Relaxed structures: Pm-3m TiRu(111) on P63mc CdS(0001)A

4 cells of TiRu(111) on 4 of CdS(0001)A, with [01-1] along [11-20]; the film is strained by −4.2% and −4.2% in the plane and +4.6% along its normal. The learned potential PET-MAD placed the film on the substrate, for up to three pairs of terminations. DFT then relaxed up to 6 Å on each side of the interface, with the rest of the substrate held and the rest of the film rigid, and the same atoms of each slab alone.

The interface (28 Cd, 28 Ru, 28 S and 28 Ti atoms), relaxed in r2SCAN+rVV10:
112
Lattice="8.2985 0 0 -4.1492 7.1867 0 0 0 48" pbc="T T F"
S 2.058 1.144 6.589
S -0.062 4.819 6.591
S 4.183 4.824 6.593
Cd 0.375 2.621 7.573
Cd 3.745 2.622 7.569
Cd 2.059 5.546 7.569
Cd -2.087 5.992 7.55
S -0.014 2.397 10.063
S 4.146 2.396 10.061
S -2.083 5.993 10.114
S 2.067 5.999 10.06
Cd 2.066 1.191 10.896
Cd 6.214 1.201 10.896
Cd -0.017 4.802 10.896
Cd 4.15 4.799 10.896
S 2.075 1.198 13.437
S 6.224 1.198 13.437
S 0 4.791 13.437
S 4.149 4.791 13.437
Cd 0 2.396 14.277
Cd 4.149 2.396 14.277
Cd -2.075 5.989 14.277
Cd 2.075 5.989 14.277
S 0 2.396 16.818
S 4.149 2.396 16.818
S -2.075 5.989 16.818
S 2.075 5.989 16.818
Cd 2.075 1.198 17.657
Cd 6.224 1.198 17.657
Cd 0 4.791 17.657
Cd 4.149 4.791 17.657
S 2.075 1.198 20.198
S 6.224 1.198 20.198
S 0 4.791 20.198
S 4.149 4.791 20.198
Cd 0 2.396 21.038
Cd 4.149 2.396 21.038
Cd -2.075 5.989 21.038
Cd 2.075 5.989 21.038
S 0 2.396 23.578
S 4.149 2.396 23.578
S -2.075 5.989 23.578
S 2.075 5.989 23.578
Cd 2.143 1.158 24.382
Cd 6.151 1.158 24.383
Cd -0.002 4.874 24.38
Cd 4.147 4.792 24.524
Cd 0.026 2.401 26.554
S 2.209 1.141 26.909
S 6.147 1.143 26.902
S 0.027 4.919 26.901
S 4.174 4.797 27.089
Cd 4.181 2.322 28.185
Cd -1.978 6.028 28.185
Cd 2.028 6.036 28.19
S 0.02 2.404 29.163
Ru 4.162 4.803 29.527
Ru 2.022 1.248 29.701
Ru 6.318 1.249 29.715
Ru 0.019 4.713 29.714
Ti 4.177 0.004 30.37
Ti 2.147 3.628 30.397
Ti 6.197 3.629 30.381
Ti 4.173 7.136 30.397
Ru 4.168 2.401 31.422
Ru -2.053 5.999 31.422
Ru 2.093 5.998 31.418
Ru 0.021 2.403 31.513
Ti 2.111 1.197 32.303
Ti 6.236 1.2 32.3
Ti 0.021 4.809 32.3
Ti 4.168 4.8 32.305
Ru 0.021 0.012 33.233
Ru 4.17 0.008 33.223
Ru -2.054 3.601 33.232
Ru 2.091 3.599 33.233
Ti 4.168 2.407 34.147
Ti -2.058 5.996 34.147
Ti 2.092 5.998 34.145
Ti 0.018 2.405 34.182
Ru 2.09 1.209 35.077
Ru 6.239 1.209 35.077
Ru 0.015 4.802 35.077
Ru 4.164 4.802 35.077
Ti 0.015 0.011 36.002
Ti 4.164 0.011 36.002
Ti -2.06 3.604 36.002
Ti 2.09 3.604 36.002
Ru 0.016 2.406 36.909
Ru 4.165 2.406 36.909
Ru -2.059 5.999 36.909
Ru 2.09 5.999 36.909
Ti 2.09 1.209 37.855
Ti 6.239 1.209 37.855
Ti 0.015 4.803 37.855
Ti 4.165 4.803 37.855
Ru 0.016 0.01 38.744
Ru 4.165 0.01 38.744
Ru -2.059 3.603 38.744
Ru 2.09 3.603 38.744
Ti 0.016 2.406 39.755
Ti 4.166 2.406 39.755
Ti -2.058 6 39.755
Ti 2.091 6 39.755
Ru 2.091 1.209 40.53
Ru 6.24 1.209 40.53
Ru 0.016 4.803 40.53
Ru 4.166 4.803 40.53
Ti 0.018 0.009 41.465
Ti 4.168 0.009 41.465
Ti -2.056 3.602 41.465
Ti 2.093 3.602 41.465

The strained slab of Pm-3m TiRu(111) alone (28 Ru and 28 Ti atoms), relaxed in r2SCAN+rVV10:
56
Lattice="8.2985 0 0 -4.1492 7.1867 0 0 0 25.6" pbc="T T F"
Ru 2.115 1.195 6.952
Ru 6.264 1.195 6.952
Ru 0.04 4.789 6.952
Ru 4.19 4.789 6.952
Ti 0.027 0.005 7.656
Ti 4.176 0.005 7.656
Ti -2.048 3.599 7.656
Ti 2.101 3.599 7.656
Ru 0.031 2.398 8.616
Ru 4.18 2.398 8.616
Ru -2.044 5.992 8.616
Ru 2.105 5.992 8.616
Ti 2.107 1.2 9.459
Ti 6.256 1.2 9.459
Ti 0.032 4.793 9.459
Ti 4.181 4.793 9.459
Ru 0.026 0.006 10.424
Ru 4.176 0.006 10.424
Ru -2.048 3.599 10.424
Ru 2.101 3.599 10.424
Ti 0.028 2.4 11.33
Ti 4.177 2.4 11.33
Ti -2.047 5.993 11.33
Ti 2.103 5.993 11.33
Ru 2.095 1.207 12.256
Ru 6.244 1.207 12.256
Ru 0.02 4.8 12.256
Ru 4.17 4.8 12.256
Ti 0.02 0.009 13.181
Ti 4.17 0.009 13.181
Ti -2.054 3.602 13.181
Ti 2.095 3.602 13.181
Ru 0.021 2.404 14.088
Ru 4.17 2.404 14.088
Ru -2.054 5.997 14.088
Ru 2.096 5.997 14.088
Ti 2.095 1.207 15.034
Ti 6.245 1.207 15.034
Ti 0.021 4.801 15.034
Ti 4.17 4.801 15.034
Ru 0.021 0.008 15.923
Ru 4.17 0.008 15.923
Ru -2.054 3.601 15.923
Ru 2.096 3.601 15.923
Ti 0.022 2.405 16.934
Ti 4.171 2.405 16.934
Ti -2.053 5.998 16.934
Ti 2.096 5.998 16.934
Ru 2.096 1.208 17.709
Ru 6.246 1.208 17.709
Ru 0.022 4.801 17.709
Ru 4.171 4.801 17.709
Ti 0.024 0.007 18.644
Ti 4.173 0.007 18.644
Ti -2.051 3.6 18.644
Ti 2.098 3.6 18.644

The interface (28 Cd, 28 Ru, 28 S and 28 Ti atoms), relaxed in r2SCAN+rVV10:
112
Lattice="8.2985 0 0 -4.1492 7.1867 0 0 0 48" pbc="T T F"
S 2.058 1.144 6.531
S -0.062 4.819 6.534
S 4.183 4.824 6.536
Cd 0.375 2.621 7.516
Cd 3.745 2.622 7.512
Cd 2.059 5.546 7.511
Cd -2.087 5.992 7.493
S -0.014 2.397 10.006
S 4.146 2.396 10.004
S 2.067 5.999 10.002
S -2.083 5.993 10.057
Cd 2.066 1.191 10.839
Cd 6.214 1.201 10.838
Cd -0.017 4.802 10.838
Cd 4.15 4.799 10.838
S 2.075 1.198 13.38
S 6.224 1.198 13.38
S 0 4.791 13.38
S 4.149 4.791 13.38
Cd 0 2.396 14.219
Cd 4.149 2.396 14.219
Cd -2.075 5.989 14.219
Cd 2.075 5.989 14.219
S 0 2.396 16.76
S 4.149 2.396 16.76
S -2.075 5.989 16.76
S 2.075 5.989 16.76
Cd 2.075 1.198 17.6
Cd 6.224 1.198 17.6
Cd 0 4.791 17.6
Cd 4.149 4.791 17.6
S 2.075 1.198 20.141
S 6.224 1.198 20.141
S 0 4.791 20.141
S 4.149 4.791 20.141
Cd 0 2.396 20.98
Cd 4.149 2.396 20.98
Cd -2.075 5.989 20.98
Cd 2.075 5.989 20.98
S 0 2.396 23.521
S 4.149 2.396 23.521
S -2.075 5.989 23.521
S 2.075 5.989 23.521
Cd 6.191 1.177 24.268
Cd 0.001 4.83 24.268
Cd 2.107 1.179 24.358
Cd 4.145 4.793 24.405
S 6.067 1.04 26.784
S 0.058 5 26.785
S 2.008 1.233 26.942
Cd -0.139 2.472 26.872
S 4.247 4.733 26.983
Cd 4.125 2.338 27.948
Cd 2.177 5.929 27.941
Cd -2.036 6.034 27.948
S -1.201 3.086 29.133
Ti 6.093 1.089 29.748
Ti 4.201 4.76 29.723
Ti 0.029 4.955 29.748
Ti 2.063 1.201 29.773
Ru 4.15 2.374 30.721
Ru -2.058 5.995 30.721
Ru 2.127 5.956 30.7
Ru 0.197 2.28 30.771
Ti -2.034 3.567 31.506
Ti 2.126 3.599 31.535
Ti 4.168 7.136 31.535
Ti 0.016 7.175 31.604
Ru 6.25 1.172 32.512
Ru 0.033 4.778 32.512
Ru 4.198 4.761 32.52
Ru 2.127 1.165 32.565
Ti 0.044 2.368 33.417
Ti 4.195 2.38 33.453
Ti -2.04 5.954 33.453
Ti 2.117 5.962 33.458
Ru -2.03 3.565 34.369
Ru 2.113 3.571 34.374
Ru -4.113 7.161 34.374
Ru 0.046 7.157 34.388
Ti 2.118 1.17 35.286
Ti 6.267 1.17 35.286
Ti 0.043 4.764 35.286
Ti 4.192 4.764 35.286
Ru 0.043 2.368 36.211
Ru 4.192 2.368 36.211
Ru -2.031 5.961 36.211
Ru 2.118 5.961 36.211
Ti -2.031 3.566 37.139
Ti 2.118 3.566 37.139
Ti -4.106 7.159 37.139
Ti 0.044 7.159 37.139
Ru 2.118 1.169 38.046
Ru 6.267 1.169 38.046
Ru 0.043 4.763 38.046
Ru 4.193 4.763 38.046
Ti 0.044 2.367 39.019
Ti 4.193 2.367 39.019
Ti -2.03 5.96 39.019
Ti 2.119 5.96 39.019
Ru -2.032 3.565 39.827
Ru 2.117 3.565 39.827
Ru -4.106 7.159 39.827
Ru 0.043 7.159 39.827
Ti 2.119 1.168 40.855
Ti 6.269 1.168 40.855
Ti 0.045 4.761 40.855
Ti 4.194 4.761 40.855
Ru 0.045 2.367 41.514
Ru 4.194 2.367 41.514
Ru -2.03 5.96 41.514
Ru 2.119 5.96 41.514

The strained slab of Pm-3m TiRu(111) alone (28 Ru and 28 Ti atoms), relaxed in r2SCAN+rVV10:
56
Lattice="8.2985 0 0 -4.1492 7.1867 0 0 0 25.6" pbc="T T F"
Ti 2.092 1.184 6.974
Ti 6.241 1.184 6.974
Ti 0.017 4.777 6.974
Ti 4.167 4.777 6.974
Ru 0.016 2.382 7.883
Ru 4.166 2.382 7.883
Ru -2.058 5.975 7.883
Ru 2.091 5.975 7.883
Ti -2.051 3.575 8.662
Ti 2.099 3.575 8.662
Ti -4.125 7.169 8.662
Ti 0.024 7.169 8.662
Ru 2.102 1.178 9.661
Ru 6.251 1.178 9.661
Ru 0.027 4.771 9.661
Ru 4.177 4.771 9.661
Ti 0.034 2.371 10.568
Ti 4.184 2.371 10.568
Ti -2.04 5.965 10.568
Ti 2.109 5.965 10.568
Ru -2.04 3.569 11.511
Ru 2.109 3.569 11.511
Ru -4.115 7.162 11.511
Ru 0.035 7.162 11.511
Ti 2.11 1.173 12.417
Ti 6.26 1.173 12.417
Ti 0.036 4.766 12.417
Ti 4.185 4.766 12.417
Ru 0.036 2.37 13.342
Ru 4.185 2.37 13.342
Ru -2.039 5.964 13.342
Ru 2.11 5.964 13.342
Ti -2.039 3.568 14.269
Ti 2.111 3.568 14.269
Ti -4.113 7.161 14.269
Ti 0.036 7.161 14.269
Ru 2.111 1.171 15.177
Ru 6.26 1.171 15.177
Ru 0.036 4.765 15.177
Ru 4.185 4.765 15.177
Ti 0.037 2.369 16.15
Ti 4.186 2.369 16.15
Ti -2.038 5.963 16.15
Ti 2.111 5.963 16.15
Ru -2.039 3.567 16.958
Ru 2.11 3.567 16.958
Ru -4.114 7.161 16.958
Ru 0.035 7.161 16.958
Ti 2.112 1.17 17.986
Ti 6.261 1.17 17.986
Ti 0.037 4.763 17.986
Ti 4.186 4.763 17.986
Ru 0.037 2.369 18.645
Ru 4.186 2.369 18.645
Ru -2.038 5.963 18.645
Ru 2.111 5.963 18.645
